Relaxed structures: P3221 SiO2(01-11) on Fm-3m BaF2(110)

3 cells of SiO2(01-11) on 4 of BaF2(110), with [11-2-3] along [1-1-2]; the film is strained by +3.9% and +3.1% in the plane and −1.1% along its normal. The learned potential PET-MAD placed the film on the substrate, for up to three pairs of terminations. DFT then relaxed up to 6 Å on each side of the interface, with the rest of the substrate held and the rest of the film rigid, and the same atoms of each slab alone.

The interface (36 Ba, 72 F, 108 O and 54 Si atoms), relaxed in r2SCAN+rVV10:
270
Lattice="4.3524 6.1552 0 -13.0572 6.1552 0 0 0 51.2" pbc="T T F"
F -6.527 4.73 6.55
F -2.175 4.73 6.55
F 2.177 4.73 6.55
F -6.527 10.885 6.55
Ba -0.001 0 6.638
F -2.176 1.424 6.56
Ba -8.706 6.155 6.638
Ba -4.354 6.155 6.638
Ba -0.001 6.155 6.638
F -10.881 7.579 6.56
F -6.528 7.579 6.56
F -2.176 7.579 6.56
Ba -6.531 3.079 8.615
Ba -2.179 3.079 8.615
Ba 2.174 3.079 8.615
Ba -6.531 9.234 8.615
F 0 1.529 8.695
F -8.706 4.629 8.693
F -4.354 4.629 8.693
F -0.001 4.629 8.693
F -8.705 7.684 8.695
F -4.352 7.684 8.695
F 0 7.684 8.695
F -8.706 10.784 8.693
Ba -0.002 0 10.889
F -2.177 1.545 10.857
F -6.528 4.61 10.857
F -2.175 4.61 10.857
F 2.177 4.61 10.857
Ba -8.707 6.156 10.889
Ba -4.354 6.156 10.889
Ba -0.002 6.156 10.889
F -10.882 7.7 10.857
F -6.53 7.7 10.857
F -2.177 7.7 10.857
F -6.528 10.765 10.857
F 0 1.539 13.055
Ba -6.529 3.078 13.055
Ba -2.176 3.078 13.055
Ba 2.176 3.078 13.055
F -8.705 4.616 13.055
F -4.352 4.616 13.055
F 0 4.616 13.055
F -8.705 7.694 13.055
F -4.352 7.694 13.055
F 0 7.694 13.055
Ba -6.529 9.233 13.055
F -8.705 10.772 13.055
Ba 0 0 15.231
F -2.176 1.539 15.231
F -6.529 4.616 15.231
F -2.176 4.616 15.231
F 2.176 4.616 15.231
Ba -8.705 6.155 15.231
Ba -4.352 6.155 15.231
Ba 0 6.155 15.231
F -10.881 7.694 15.231
F -6.529 7.694 15.231
F -2.176 7.694 15.231
F -6.529 10.772 15.231
F 0 1.539 17.407
Ba -6.529 3.078 17.407
Ba -2.176 3.078 17.407
Ba 2.176 3.078 17.407
F -8.705 4.616 17.407
F -4.352 4.616 17.407
F 0 4.616 17.407
F -8.705 7.694 17.407
F -4.352 7.694 17.407
F 0 7.694 17.407
Ba -6.529 9.233 17.407
F -8.705 10.772 17.407
F -6.554 10.855 19.442
Ba -4.327 6.112 19.548
F -6.511 7.612 19.484
F -10.902 7.715 19.542
F -6.51 4.558 19.606
F -2.132 4.595 19.64
F 2.152 4.586 19.629
Ba -8.718 6.167 19.615
F -2.122 7.659 19.607
Ba -0.033 0.036 19.657
F -2.212 1.62 19.691
Ba 0.042 6.141 19.686
Ba -6.497 9.307 21.468
F -8.613 4.485 21.606
F -8.774 10.542 21.575
F -4.44 4.558 21.689
F -4.392 7.732 21.667
F 0.081 4.505 21.832
Ba -10.911 9.033 21.784
Ba -2.134 9.155 21.768
Ba -2.201 3.225 21.872
F -8.422 7.632 21.945
F -0.278 1.467 22.062
F 0.117 7.663 22.138
F -10.88 6.375 22.205
F -2.247 5.71 23.096
F -6.63 4.749 23.687
F 2.297 4.522 23.811
Ba -8.912 5.85 23.836
Ba -4.643 6.313 23.756
F -6.322 10.115 23.785
Ba -8.381 11.768 23.827
Ba 0.045 5.774 24.186
F -1.556 0.847 25.124
F -7.249 8.028 25.159
F -4.082 4.26 25.425
O -10.907 6.035 25.646
O -0.767 3.92 25.68
O -3.85 7.576 25.724
Si -7.399 8.645 26.647
Si 2.7 6.858 26.739
O -8.934 9.151 26.682
O -6.009 5.1 26.848
O -8.645 5.297 26.763
O -1.444 7.229 26.802
O 1.501 3.239 26.874
Si -10.311 5.273 26.884
O 1.113 7.063 26.903
Si -0.139 3.331 26.988
Si -4.485 4.574 26.955
Si -3.091 7.206 27.036
O -6.383 9.831 26.962
O 3.121 5.354 27.097
O -0.683 1.794 27.357
Si -10.156 9.919 27.432
O -3.477 5.666 27.542
Si -7.317 5.738 27.576
O -7.165 7.355 27.579
O -4.368 3.163 27.693
Si -0.174 7.713 27.657
O -10.683 5.945 28.311
O -3.335 8.162 28.342
O -0.435 4.167 28.366
O -10.09 9.678 29.026
O -7.394 5.245 29.099
O -0.218 7.197 29.166
Si -0.794 4.077 29.933
Si -10.96 6.134 29.878
Si -3.682 8.192 29.916
O -2.371 4.371 30.14
O -5.003 4.734 30.109
O -12.544 6.391 30.11
O 2.232 6.725 30.108
O -5.25 8.544 30.111
O -7.865 8.894 30.112
Si -9.476 8.895 30.301
Si -6.6 4.671 30.381
Si 0.637 6.666 30.423
O -10.07 7.387 30.412
O -0.468 2.621 30.545
O -3.367 6.77 30.606
O -2.746 9.309 30.639
O 0.132 5.159 30.731
O -6.209 10.934 30.669
Si -0.71 1.047 30.778
Si -3.597 5.187 30.79
Si -6.468 9.34 30.805
O -6.965 5.611 31.636
O 0.289 7.663 31.636
O -9.866 9.715 31.636
O -0.782 0.748 32.368
O -3.684 4.851 32.368
O -6.586 8.955 32.368
Si -7.272 5.596 33.222
Si -0.018 7.648 33.222
Si -10.173 9.699 33.222
O -1.334 4.22 33.397
O -11.49 6.272 33.397
O -4.236 8.324 33.397
O 1.293 3.752 33.459
O -8.862 5.803 33.459
O -1.608 7.855 33.459
Si -0.042 0.1 33.645
Si -2.944 4.203 33.645
Si -5.845 8.307 33.645
O -6.838 4.159 33.827
O 0.416 6.211 33.827
O -9.739 8.263 33.827
O -3.502 2.693 33.894
O -6.404 6.796 33.894
O -9.306 10.9 33.894
Si 0.086 4.642 34.066
Si -10.07 6.693 34.066
Si -2.816 8.745 34.066
O -0.403 1.019 34.921
O -3.304 5.122 34.921
O -6.206 9.226 34.921
O -0.023 4.362 35.653
O -10.179 6.414 35.653
O -2.925 8.466 35.653
Si -0.709 1.003 36.508
Si -3.611 5.107 36.508
Si -6.513 9.21 36.508
O -2.3 1.211 36.744
O 2.326 3.731 36.682
O -5.202 5.314 36.744
O -7.829 5.783 36.682
O -0.575 7.834 36.682
O -8.103 9.418 36.744
Si 0.717 3.714 36.93
Si -9.439 5.766 36.93
Si -2.185 7.818 36.93
O -3.177 3.67 37.111
O -6.079 7.774 37.111
O -8.981 11.877 37.111
O 0.158 2.204 37.179
O -2.743 6.307 37.179
O -5.645 10.41 37.179
Si -3.507 2.101 37.351
Si -6.409 6.204 37.351
Si -9.311 10.308 37.351
O 0.356 4.633 38.206
O -9.799 6.685 38.206
O -2.545 8.736 38.206
O -3.617 1.821 38.938
O -6.519 5.925 38.938
O -9.42 10.028 38.938
O -1.252 1.08 39.815
Si -0.031 4.639 39.771
O -4.154 5.184 39.815
Si -10.187 6.691 39.771
Si -2.933 8.743 39.771
O -7.055 9.287 39.815
O -1.567 5.019 39.885
O -11.723 7.07 39.885
O -4.469 9.122 39.885
Si -5.712 5.337 40.183
Si 1.542 7.389 40.183
Si -8.614 9.44 40.183
O 0.321 3.222 40.411
O -9.834 5.273 40.411
O -2.58 7.325 40.411
Si 0.077 1.62 40.614
Si -2.825 5.724 40.614
Si -5.726 9.827 40.614
O -6.392 3.801 40.691
O 0.862 5.853 40.691
O -9.293 7.905 40.691
O -2.997 2.294 41.345
O -5.898 6.397 41.345
O -8.8 10.5 41.345
O -0.088 1.246 42.14
O -2.99 5.349 42.14
O -5.891 9.453 42.14
Si -6.425 3.422 42.629
Si 0.829 5.474 42.629
Si -9.327 7.525 42.629
O -0.546 4.712 42.709
O -10.702 6.764 42.709
O -3.448 8.816 42.709
O -5.11 2.567 42.809
O 2.144 4.619 42.809
O -8.012 6.671 42.809
Si -3.51 2.301 42.895
Si -6.411 6.405 42.895
Si -9.313 10.508 42.895
O -6.262 4.846 43.321
O 0.992 6.897 43.321
O -9.164 8.949 43.321
Si -2.072 4.891 43.468
Si -12.228 6.943 43.468
Si -4.974 8.994 43.468
O -2.656 3.351 43.717
O -5.558 7.455 43.717
O -8.459 11.558 43.717
O 0.862 1.772 44.642
O -2.039 5.875 44.642
O -4.941 9.979 44.642

The strained slab of P3221 SiO2(01-11) alone (108 O and 54 Si atoms), relaxed in r2SCAN+rVV10:
162
Lattice="4.3524 6.1552 0 -13.0572 6.1552 0 0 0 32" pbc="T T F"
O -4.048 7.531 6.713
O -0.852 1.914 6.825
O -11.428 5.545 6.752
O -8.734 5.33 7.58
O -1.423 7.239 7.633
O 1.533 2.912 7.709
O 2.937 5.221 7.715
Si -10.392 5.238 7.825
Si 2.864 6.841 7.767
O 1.271 7.104 7.798
Si -3.082 7.257 7.852
O -8.822 9.099 7.947
O -6.032 5.037 7.976
Si 0.005 2.541 8.091
Si -10.221 9.864 8.243
O -4.234 3.201 8.389
Si -7.45 5.695 8.427
Si -0.098 7.732 8.366
Si -4.618 4.712 8.619
O -3.433 5.743 8.633
O -7.111 7.278 8.613
O -6.253 9.855 8.58
Si -7.429 8.822 8.667
O -0.489 1.223 9.003
O -0.523 3.816 9.003
O -10.518 6.207 9.183
O -3.172 8.254 9.206
O -0.174 7.325 9.928
O -10.291 9.726 9.882
O -7.613 5.139 9.956
Si -0.821 3.982 10.597
O -5.015 4.773 10.631
O -7.823 9.006 10.615
Si -10.846 6.179 10.725
Si -3.603 8.187 10.722
O -2.409 4.288 10.85
O 2.241 6.618 10.937
O -5.201 8.475 10.939
Si -9.526 8.928 11.041
Si -6.675 4.64 11.135
O -12.407 6.338 11.094
Si 0.634 6.669 11.138
O 0.061 5.153 11.303
O -9.922 7.397 11.328
O -0.47 2.607 11.358
O -3.344 6.746 11.413
Si -0.68 1.009 11.503
Si -3.559 5.172 11.521
O -2.691 9.281 11.543
O -6.075 10.931 11.451
Si -6.379 9.368 11.551
O -6.962 5.614 12.375
O 0.292 7.666 12.375
O -9.864 9.717 12.375
O -0.78 0.75 13.107
O -3.681 4.854 13.107
O -6.583 8.957 13.107
Si -7.269 5.598 13.962
Si -0.015 7.65 13.962
Si -10.171 9.702 13.962
O -1.332 4.223 14.136
O -11.487 6.274 14.136
O -4.233 8.326 14.136
O 1.296 3.754 14.198
O -8.86 5.806 14.198
O -1.606 7.858 14.198
Si -0.039 0.102 14.384
Si -2.941 4.206 14.384
Si -5.842 8.309 14.384
O -3.5 2.695 14.633
O -6.835 4.162 14.566
O 0.419 6.213 14.566
O -6.401 6.799 14.633
O -9.737 8.265 14.566
O -9.303 10.902 14.633
Si 0.089 4.644 14.805
Si -10.067 6.696 14.805
Si -2.813 8.748 14.805
O -0.4 1.021 15.66
O -3.302 5.125 15.66
O -6.203 9.228 15.66
O -0.021 4.364 16.392
O -10.176 6.416 16.392
O -2.922 8.468 16.392
Si -0.707 1.006 17.247
Si -3.608 5.109 17.247
Si -6.51 9.213 17.247
O 2.329 3.733 17.421
O -7.827 5.785 17.421
O -0.573 7.837 17.421
O -2.298 1.213 17.483
O -5.199 5.317 17.483
O -8.101 9.42 17.483
Si 0.72 3.717 17.669
Si -9.436 5.768 17.669
Si -2.182 7.82 17.669
O 0.161 2.206 17.918
O -3.175 3.672 17.851
O -2.741 6.309 17.918
O -6.076 7.776 17.851
O -5.642 10.413 17.918
O -8.978 11.879 17.851
Si -3.505 2.103 18.09
Si -6.406 6.207 18.09
Si -9.308 10.31 18.09
O 0.359 4.635 18.945
O -9.797 6.687 18.945
O -2.543 8.739 18.945
O -3.614 1.823 19.677
O -6.516 5.927 19.677
O -9.417 10.03 19.677
Si -0.028 4.642 20.51
Si -10.184 6.694 20.51
Si -2.93 8.745 20.51
O -1.249 1.083 20.554
O -1.565 5.021 20.624
O -4.151 5.186 20.554
O -11.72 7.073 20.624
O -4.466 9.124 20.624
O -7.053 9.29 20.554
Si -5.709 5.339 20.922
Si 1.545 7.391 20.922
Si -8.611 9.443 20.922
O 0.324 3.224 21.149
O -9.832 5.276 21.149
O -2.578 7.328 21.149
Si 0.079 1.623 21.354
O -6.389 3.804 21.43
Si -2.822 5.726 21.354
O 0.865 5.856 21.43
O -9.291 7.907 21.43
Si -5.724 9.83 21.354
O -2.994 2.296 22.084
O -5.895 6.399 22.084
O -8.797 10.503 22.084
O -0.085 1.248 22.879
O -2.987 5.352 22.879
O -5.888 9.455 22.879
Si -6.422 3.424 23.368
O -0.544 4.714 23.448
Si 0.831 5.476 23.368
O -10.699 6.766 23.448
Si -9.324 7.528 23.368
O -3.445 8.818 23.448
O -5.108 2.57 23.548
O 2.146 4.622 23.548
O -8.009 6.673 23.548
Si -3.507 2.304 23.634
Si -6.409 6.407 23.634
Si -9.31 10.511 23.634
O -6.259 4.848 24.06
O 0.995 6.9 24.06
O -9.161 8.952 24.06
Si -2.07 4.893 24.207
Si -12.225 6.945 24.207
Si -4.971 8.997 24.207
O -2.654 3.354 24.456
O -5.555 7.457 24.456
O -8.457 11.56 24.456
O 0.865 1.774 25.381
O -2.036 5.878 25.381
O -4.938 9.981 25.381
